Relaxed structures from a DFT study of Ru(EtCp)2 adsorbed on fluorinated monoclinic ZrO2(-111), with 18.0 F per nm²

They can include metastable forms and reference structures, such as a clean host or a free molecule. Learned potentials proposed many of the starting structures, and made any amorphous part.

A slab (C14F48H18O48RuZr36), relaxed in r2SCAN+rVV10 with the first 48 atoms held:
165
Lattice="11.9703 0 0 -4.9808 11.1149 0 0 0 35" pbc="T T F"
F 9.416 1.998 5.005
F 3.769 5.708 5.004
F -1.879 9.416 5
F 6.556 1.361 5.582
F 0.907 5.067 5.582
F 7.224 8.771 5.582
F 2.499 2.95 5.812
F 8.819 6.657 5.812
F 3.168 10.36 5.813
F -0.054 2.424 5.918
F 6.268 6.127 5.92
F 0.618 9.832 5.919
F 1.662 0.015 6.116
F 7.983 3.722 6.116
F 2.332 7.427 6.116
F 10.669 0.321 6.457
F 5.018 4.027 6.457
F -0.633 7.733 6.457
Zr 9.733 2.516 6.792
Zr 4.082 6.221 6.792
Zr -1.568 9.925 6.79
O 4.276 0.652 6.855
O -1.375 4.358 6.854
O 4.945 8.062 6.856
Zr 6.382 0.217 7.083
Zr 0.731 3.923 7.081
Zr 7.05 7.628 7.082
Zr 3.832 2.529 7.253
Zr -1.818 6.235 7.253
Zr 4.502 9.94 7.253
F 8.421 0.907 7.529
F 2.77 4.612 7.528
F -2.88 8.319 7.529
Zr 0.495 0.382 7.725
Zr 6.815 4.087 7.724
Zr 1.165 7.793 7.724
F 1.828 2.098 7.913
F 8.149 5.802 7.914
F 2.499 9.507 7.915
O 5.924 2.207 7.965
O 0.273 5.912 7.965
O 6.593 9.617 7.966
O -0.662 2.122 8.224
O 5.658 5.827 8.225
O 0.008 9.533 8.225
O 8.57 3.279 8.473
O 2.92 6.984 8.473
O -2.73 10.69 8.473
O 3.852 2.962 9.198
O -1.798 6.673 9.196
O 4.521 10.373 9.205
O 6.66 0.243 9.522
O 1.005 3.945 9.51
O 7.322 7.656 9.513
O 0.223 0.289 9.84
O 6.544 3.99 9.839
O 0.892 7.699 9.838
Zr 5.559 2.02 10.128
Zr -0.093 5.724 10.123
Zr 6.224 9.432 10.134
O 4.253 0.463 10.313
Zr -0.285 2.363 10.335
O -1.4 4.167 10.299
Zr 6.035 6.068 10.333
O 4.921 7.872 10.318
Zr 0.388 9.773 10.339
Zr 8.609 3.543 10.542
Zr 2.954 7.244 10.542
Zr -2.693 10.951 10.543
O 9.721 1.737 10.564
O 4.068 5.441 10.556
O -1.578 9.148 10.565
Zr 2.769 3.884 10.746
Zr -2.881 7.59 10.745
Zr 8.425 0.174 10.763
O 1.778 1.908 11.034
O 8.093 5.617 11.024
O 2.449 9.311 11.037
O 7.325 1.958 11.383
O 1.667 5.661 11.364
O -3.979 9.372 11.368
O 4.478 2.944 11.678
O -1.176 6.636 11.678
O 5.147 10.344 11.706
O -0.251 2.634 12.404
O 6.057 6.308 12.403
O 0.42 10.032 12.407
O 9.002 3.816 12.645
O 2.663 0.086 12.659
O 3.329 7.475 12.657
O 2.4 3.696 12.901
O -3.252 7.396 12.891
O 3.067 11.086 12.907
F 0.175 0.112 12.964
F 6.506 3.799 12.974
F 0.845 7.504 12.963
Zr 1.51 1.821 13.142
Zr 7.832 5.525 13.139
Zr 2.179 9.219 13.148
F 5.529 1.286 13.337
F 6.229 8.666 13.341
F -0.101 4.987 13.353
Zr 4.492 3.364 13.625
Zr -1.16 7.065 13.623
Zr 5.17 10.771 13.659
Zr 7.589 1.963 13.779
Zr 1.943 5.679 13.796
Zr -3.7 9.38 13.791
O 9.69 1.542 13.961
O 4.048 5.243 14.024
O -1.59 8.949 13.995
Zr -1.419 3.383 14.092
Zr 4.909 7.081 14.087
Zr -0.743 10.794 14.1
F 3.292 1.879 14.434
F -2.363 5.589 14.435
F 3.979 9.255 14.415
F 0.334 2.164 14.756
F 6.666 5.88 14.755
F 1.002 9.563 14.759
F 8.404 3.444 14.959
F 2.738 7.165 14.972
F 6.593 10.292 15.032
F -2.877 10.854 14.98
F 5.823 2.945 15.068
F 0.185 6.65 15.064
F 7.34 0.791 15.237
F 1.778 4.524 15.292
F 8.14 8.201 15.279
F 4.571 0.193 15.89
F -1.04 3.958 15.855
F 5.243 7.599 15.881
H 11.201 1.059 16.712
H 4.95 9.786 16.936
C 10.2 0.902 17.084
H 1.473 10.032 17.231
C 4.542 10.752 17.2
H 3.181 8.201 17.276
C 9.338 1.909 17.622
H 9.559 2.963 17.681
C 3.267 10.978 17.818
C 8.146 1.267 18.072
C 2.189 9.97 18.058
C 2.694 8.539 18.191
H 1.871 7.853 18.398
H 7.291 1.759 18.512
H 3.424 8.459 19
H 1.632 10.258 18.955
Ru 9.847 0.474 19.183
H -4.357 10.822 19.818
C 6.674 11.07 20.288
H 5.653 9.084 20.461
H -0.185 2.175 20.551
C 5.634 10.151 20.627
C 11.227 1.26 20.676
H 6.917 0.573 20.864
H 3.03 9.409 21.193
C 4.556 10.878 21.228
C 9.925 1.143 21.252
H 9.333 1.958 21.637
C 7.11 0.141 21.848
C 3.301 10.285 21.789
H 1.223 10.752 22.188
H 7.308 0.963 22.538
H 3.511 9.911 22.799

A slab (C14F48H18O48RuZr36), relaxed in r2SCAN+rVV10 with the first 48 atoms held:
165
Lattice="11.9703 0 0 -4.9808 11.1149 0 0 0 35" pbc="T T F"
F 9.416 1.998 5.005
F 3.769 5.708 5.004
F -1.879 9.416 5
F 6.556 1.361 5.582
F 0.907 5.067 5.582
F 7.224 8.771 5.582
F 2.499 2.95 5.812
F 8.819 6.657 5.812
F 3.168 10.36 5.813
F -0.054 2.424 5.918
F 6.268 6.127 5.92
F 0.618 9.832 5.919
F 1.662 0.015 6.116
F 7.983 3.722 6.116
F 2.332 7.427 6.116
F 10.669 0.321 6.457
F 5.018 4.027 6.457
F -0.633 7.733 6.457
Zr 9.733 2.516 6.792
Zr 4.082 6.221 6.792
Zr -1.568 9.925 6.79
O 4.276 0.652 6.855
O -1.375 4.358 6.854
O 4.945 8.062 6.856
Zr 6.382 0.217 7.083
Zr 0.731 3.923 7.081
Zr 7.05 7.628 7.082
Zr 3.832 2.529 7.253
Zr -1.818 6.235 7.253
Zr 4.502 9.94 7.253
F 8.421 0.907 7.529
F 2.77 4.612 7.528
F -2.88 8.319 7.529
Zr 0.495 0.382 7.725
Zr 6.815 4.087 7.724
Zr 1.165 7.793 7.724
F 1.828 2.098 7.913
F 8.149 5.802 7.914
F 2.499 9.507 7.915
O 5.924 2.207 7.965
O 0.273 5.912 7.965
O 6.593 9.617 7.966
O -0.662 2.122 8.224
O 5.658 5.827 8.225
O 0.008 9.533 8.225
O 8.57 3.279 8.473
O 2.92 6.984 8.473
O -2.73 10.69 8.473
O 3.847 2.966 9.216
O -1.796 6.651 9.198
O 4.523 10.383 9.197
O 6.652 0.258 9.538
O 7.329 7.659 9.518
O 1.027 3.942 9.559
O 0.226 0.291 9.844
O 6.542 3.998 9.846
O 0.898 7.688 9.839
Zr -0.083 5.722 10.147
Zr 6.208 9.439 10.145
Zr 5.535 2.045 10.182
O 4.242 0.456 10.31
O -1.397 4.172 10.327
Zr 6.04 6.081 10.329
O 4.902 7.877 10.272
Zr 0.377 9.782 10.305
Zr -0.266 2.375 10.354
Zr 8.613 3.543 10.541
Zr 2.965 7.238 10.528
O -1.597 9.146 10.52
Zr -2.698 10.949 10.52
O 9.734 1.746 10.564
O 4.079 5.444 10.566
Zr 8.446 0.183 10.749
Zr -2.852 7.57 10.736
Zr 2.83 3.843 10.822
O 8.102 5.61 11.023
O 2.419 9.324 11.009
O 1.787 1.881 11.07
O 7.338 1.977 11.396
O 1.684 5.652 11.425
O -3.994 9.363 11.39
O 4.454 2.879 11.744
O -1.121 6.674 11.679
O 5.146 10.322 11.702
O -0.207 2.675 12.418
O 6.126 6.495 12.376
O 0.345 9.979 12.393
O 3.286 7.537 12.644
O -2.359 11.099 12.642
O 8.933 3.8 12.679
O -3.229 7.39 12.89
O 3.04 11.09 12.867
O 2.397 3.631 13.018
F 6.461 3.852 12.986
Zr 7.796 5.543 13.121
Zr 2.148 9.239 13.088
F 0.128 0.073 13.154
Zr 1.493 1.794 13.174
F 0.854 7.456 13.301
F 5.621 1.2 13.407
F -0.169 5.085 13.454
F 6.208 8.809 13.521
O 4.133 5.306 13.633
Zr -3.639 9.399 13.632
Zr 7.669 2.005 13.719
Zr 2.079 5.643 13.664
Zr -1.221 7.041 13.703
Zr 5.064 10.782 13.722
O 9.756 1.598 13.802
Zr 4.549 3.376 13.881
O -1.596 8.978 13.939
Zr -0.759 10.777 14.048
Zr 4.909 7.133 14.104
Zr -1.395 3.424 14.155
F 3.377 1.661 14.329
F 3.854 9.236 14.445
F -2.467 5.557 14.461
F 6.592 5.834 14.741
F 1.03 9.717 14.744
F 0.361 2.24 14.794
F -2.97 10.873 14.944
F 8.543 3.355 15.035
F 2.908 6.999 15.016
F 6.149 2.783 15.068
F 7.75 0.739 15.223
F 8.084 8.348 15.225
F 1.48 4.86 15.272
F -0.403 6.963 15.449
F 6.034 10.614 15.385
F 3.84 3.732 15.634
F 5.284 7.615 15.901
F -1.096 3.894 15.96
H 5.754 0.344 16.052
C 4.746 0.187 16.434
H -0.515 9.021 16.416
C -0.84 9.991 16.764
C 4.047 1.176 17.224
H 4.249 2.234 17.214
H -2.077 7.432 17.277
H 3.239 10.669 17.258
H 2.789 8.979 17.423
H -3.785 9.257 17.483
C -1.93 10.23 17.657
C 3.02 0.515 17.94
H 5.209 9.294 17.887
C 3.123 9.859 17.981
C -2.922 9.232 18.158
C -2.394 7.808 18.25
Ru 0.029 10.829 18.52
H 2.31 0.993 18.598
H -3.17 7.138 18.621
C 4.472 9.566 18.643
H -1.537 7.752 18.925
C 2.077 10.237 18.981
H -3.284 9.569 19.134
H 7.323 1.338 19.195
H 4.837 10.442 19.185
H 4.388 8.74 19.353
C 6.806 0.44 19.499
H 1.101 8.287 19.461
C 1.174 9.349 19.645
C 5.757 0.357 20.463
C 0.367 10.105 20.546
H 5.338 1.181 21.02
H -0.415 9.717 21.18

A slab (C14F48H18O48RuZr36), relaxed in r2SCAN+rVV10 with the first 48 atoms held:
165
Lattice="11.9703 0 0 -4.9808 11.1149 0 0 0 35" pbc="T T F"
F 9.416 1.998 5.005
F 3.769 5.708 5.004
F -1.879 9.416 5
F 6.556 1.361 5.582
F 0.907 5.067 5.582
F 7.224 8.771 5.582
F 2.499 2.95 5.812
F 8.819 6.657 5.812
F 3.168 10.36 5.813
F -0.054 2.424 5.918
F 6.268 6.127 5.92
F 0.618 9.832 5.919
F 1.662 0.015 6.116
F 7.983 3.722 6.116
F 2.332 7.427 6.116
F 10.669 0.321 6.457
F 5.018 4.027 6.457
F -0.633 7.733 6.457
Zr 9.733 2.516 6.792
Zr 4.082 6.221 6.792
Zr -1.568 9.925 6.79
O 4.276 0.652 6.855
O -1.375 4.358 6.854
O 4.945 8.062 6.856
Zr 6.382 0.217 7.083
Zr 0.731 3.923 7.081
Zr 7.05 7.628 7.082
Zr 3.832 2.529 7.253
Zr -1.818 6.235 7.253
Zr 4.502 9.94 7.253
F 8.421 0.907 7.529
F 2.77 4.612 7.528
F -2.88 8.319 7.529
Zr 0.495 0.382 7.725
Zr 6.815 4.087 7.724
Zr 1.165 7.793 7.724
F 1.828 2.098 7.913
F 8.149 5.802 7.914
F 2.499 9.507 7.915
O 5.924 2.207 7.965
O 0.273 5.912 7.965
O 6.593 9.617 7.966
O -0.662 2.122 8.224
O 5.658 5.827 8.225
O 0.008 9.533 8.225
O 8.57 3.279 8.473
O 2.92 6.984 8.473
O -2.73 10.69 8.473
O 3.849 2.962 9.203
O -1.796 6.673 9.195
O 4.52 10.371 9.205
O 6.661 0.247 9.53
O 1.009 3.949 9.522
O 7.325 7.651 9.51
O 0.222 0.289 9.841
O 6.548 3.989 9.842
O 0.893 7.7 9.841
Zr 5.541 2.031 10.147
Zr -0.088 5.724 10.126
Zr 6.229 9.428 10.131
O 4.248 0.463 10.31
Zr -0.282 2.365 10.337
O -1.404 4.168 10.297
Zr 6.032 6.064 10.328
O 4.926 7.87 10.316
Zr 0.391 9.779 10.351
Zr 8.614 3.54 10.531
O 4.063 5.446 10.542
Zr 2.953 7.249 10.543
Zr -2.692 10.95 10.545
O 9.715 1.732 10.566
O -1.57 9.146 10.58
Zr -2.876 7.585 10.74
Zr 8.425 0.159 10.757
Zr 2.786 3.883 10.768
O 1.782 1.906 11.03
O 8.097 5.611 11.028
O 2.445 9.316 11.044
O 7.318 1.956 11.399
O 1.668 5.668 11.382
O -3.976 9.366 11.362
O 4.497 2.955 11.703
O -1.185 6.625 11.674
O 5.148 10.327 11.7
O -0.253 2.654 12.393
O 6.039 6.254 12.399
O 0.449 10.098 12.419
O 3.334 7.495 12.637
O 2.653 0.076 12.661
O 8.957 3.773 12.655
F 0.176 0.119 12.931
O 2.383 3.698 12.913
O -3.258 7.392 12.889
F 0.812 7.539 12.944
O 3.087 11.077 12.925
Zr 1.5 1.823 13.129
Zr 7.813 5.52 13.133
F 6.492 3.764 13.179
Zr 2.177 9.213 13.174
F 6.249 8.64 13.33
F -0.119 4.993 13.354
F 5.543 1.374 13.479
Zr -1.185 7.071 13.618
Zr 7.681 1.961 13.673
Zr 4.433 3.395 13.712
Zr 5.199 10.759 13.651
Zr 1.917 5.714 13.778
Zr -3.675 9.388 13.772
O 9.745 1.538 13.914
O 3.991 5.307 14.011
O -1.566 8.966 13.961
Zr -1.408 3.397 14.117
Zr 4.899 7.101 14.089
Zr -0.736 10.825 14.124
F 3.24 1.853 14.435
F -2.372 5.564 14.419
F 4.015 9.246 14.416
F 0.335 2.191 14.749
F 6.691 5.972 14.754
F 1.022 9.63 14.78
F 2.626 7.283 14.906
F 8.438 3.398 14.977
F 6.633 10.278 14.995
F -2.868 10.839 14.989
F 0.148 6.661 15.06
F 7.336 0.972 15.257
F 5.423 3.172 15.348
F 1.762 4.564 15.285
F 8.196 8.216 15.276
F 4.526 0.168 15.933
F -1.055 3.948 15.89
F 5.096 7.476 15.931
H 9.245 1.873 16.727
C 9.86 1.036 17.017
H 3.434 10.428 16.97
C 4.435 10.79 17.155
C 11.23 1.093 17.427
H -0.127 1.98 17.432
H -3.499 9.887 17.393
H 2.149 1.149 17.667
C 5.533 10.028 17.671
C 6.663 10.894 17.821
H 5.526 8.967 17.865
C -3.926 10.473 18.216
C 1.984 0.518 18.543
H 2.959 0.156 18.871
Ru 10.003 0.461 19.107
H -3.99 9.787 19.066
H 1.564 1.145 19.334
H 8.799 2.912 20.149
H 7.295 0.674 20.179
C 8.33 0.747 20.476
C 9.126 1.931 20.459
H 6.414 8.8 20.516
C 10.434 1.585 20.914
C 4.166 10.788 20.945
H -0.7 2.261 21.014
H 3.85 9.764 21.066
C 10.458 0.184 21.22
H -4.41 10.933 21.333
C 6.555 9.037 21.572
C 6.641 10.544 21.781
H 7.464 8.543 21.918
H 5.717 8.608 22.124
H 6.715 10.756 22.855

A slab (C14F48H18O48RuZr36), relaxed in r2SCAN+rVV10 with the first 48 atoms held:
165
Lattice="11.9703 0 0 -4.9808 11.1149 0 0 0 35" pbc="T T F"
F 9.416 1.998 5.005
F 3.769 5.708 5.004
F -1.879 9.416 5
F 6.556 1.361 5.582
F 0.907 5.067 5.582
F 7.224 8.771 5.582
F 2.499 2.95 5.812
F 8.819 6.657 5.812
F 3.168 10.36 5.813
F -0.054 2.424 5.918
F 6.268 6.127 5.92
F 0.618 9.832 5.919
F 1.662 0.015 6.116
F 7.983 3.722 6.116
F 2.332 7.427 6.116
F 10.669 0.321 6.457
F 5.018 4.027 6.457
F -0.633 7.733 6.457
Zr 9.733 2.516 6.792
Zr 4.082 6.221 6.792
Zr -1.568 9.925 6.79
O 4.276 0.652 6.855
O -1.375 4.358 6.854
O 4.945 8.062 6.856
Zr 6.382 0.217 7.083
Zr 0.731 3.923 7.081
Zr 7.05 7.628 7.082
Zr 3.832 2.529 7.253
Zr -1.818 6.235 7.253
Zr 4.502 9.94 7.253
F 8.421 0.907 7.529
F 2.77 4.612 7.528
F -2.88 8.319 7.529
Zr 0.495 0.382 7.725
Zr 6.815 4.087 7.724
Zr 1.165 7.793 7.724
F 1.828 2.098 7.913
F 8.149 5.802 7.914
F 2.499 9.507 7.915
O 5.924 2.207 7.965
O 0.273 5.912 7.965
O 6.593 9.617 7.966
O -0.662 2.122 8.224
O 5.658 5.827 8.225
O 0.008 9.533 8.225
O 8.57 3.279 8.473
O 2.92 6.984 8.473
O -2.73 10.69 8.473
O 3.851 2.96 9.205
O -1.802 6.669 9.201
O 4.523 10.377 9.196
O 6.656 0.239 9.514
O 1.01 3.951 9.528
O 7.327 7.653 9.521
O 0.224 0.291 9.842
O 6.542 3.994 9.841
O 0.897 7.696 9.84
Zr 5.562 2.019 10.133
Zr -0.112 5.736 10.144
Zr 6.232 9.429 10.126
O 4.257 0.461 10.319
Zr -0.279 2.37 10.349
O -1.404 4.167 10.307
Zr 6.038 6.069 10.338
O 4.917 7.872 10.3
Zr 0.383 9.769 10.33
Zr 8.607 3.54 10.547
Zr 2.964 7.246 10.527
O -1.586 9.152 10.545
Zr -2.696 10.953 10.542
O 9.731 1.736 10.582
O 4.065 5.436 10.567
Zr 8.424 0.175 10.746
Zr 2.776 3.863 10.754
Zr -2.866 7.588 10.766
O 1.779 1.908 11.045
O 8.098 5.612 11.032
O 2.45 9.312 11.033
O 7.327 1.955 11.363
O 1.667 5.661 11.391
O -3.984 9.372 11.38
O 4.481 2.922 11.703
O -1.16 6.661 11.695
O 5.138 10.329 11.677
O -0.217 2.693 12.416
O 6.059 6.344 12.4
O 0.4 9.972 12.401
O 2.656 0.078 12.637
O 8.975 3.789 12.661
O 3.31 7.462 12.651
F 0.145 0.132 12.948
O 2.424 3.676 12.931
O -3.271 7.402 12.914
O 3.065 11.091 12.898
F 6.499 3.813 12.952
Zr 7.817 5.528 13.134
Zr 2.169 9.216 13.142
Zr 1.512 1.805 13.169
F 0.833 7.474 13.154
F 5.59 1.242 13.337
F 6.208 8.693 13.36
F -0.117 5.088 13.459
Zr 5.14 10.778 13.619
Zr 4.529 3.348 13.66
Zr 2.032 5.683 13.652
Zr -1.222 7.098 13.707
Zr 7.625 1.973 13.793
Zr -3.728 9.422 13.778
O 9.736 1.558 13.958
O 4.092 5.24 13.979
O -1.656 9.012 14.003
Zr -1.404 3.42 14.114
Zr 4.91 7.102 14.122
Zr -0.742 10.804 14.081
F 3.352 1.821 14.393
F -2.412 5.558 14.44
F 3.964 9.26 14.419
F 0.348 2.211 14.771
F 6.654 5.889 14.759
F 1.042 9.654 14.754
F -3.012 10.98 14.917
F 5.948 2.877 15.028
F 8.436 3.426 14.994
F 2.762 7.134 14.959
F 6.469 10.368 15.063
F 1.624 4.741 15.243
F 7.527 0.798 15.287
F -0.234 6.901 15.342
F 8.086 8.276 15.288
F 4.483 0.089 15.906
F -1.107 3.868 15.926
F 5.225 7.587 15.917
H 3.723 4.715 16.591
H 1.645 2.986 16.763
C 3.747 3.732 17.041
H 0.445 0.966 17.142
C 2.631 2.832 17.169
H 0.807 5.374 17.538
H -2.435 10.806 17.571
C 4.847 3.17 17.769
H 5.831 3.603 17.864
H -0.828 5.895 17.937
C 3.047 1.708 17.951
C 0.736 0.693 18.159
C 2.242 0.486 18.262
C 4.414 1.928 18.318
C 0.181 5.779 18.334
H -4.781 10.895 18.421
H 0.554 6.774 18.585
H 0.409 1.493 18.826
H 5.018 1.249 18.901
Ru 3.194 3.542 19.137
H 2.507 0.135 19.263
H -0.281 3.903 19.287
C 0.183 4.859 19.547
H 2.74 6.397 19.536
C 1.543 4.593 20.113
C 2.687 5.454 20.058
H -0.441 5.295 20.337
C 3.752 4.848 20.791
C 1.919 3.449 20.891
H 4.741 5.257 20.928
H 1.275 2.614 21.126
C 3.277 3.604 21.307
H 3.842 2.908 21.908
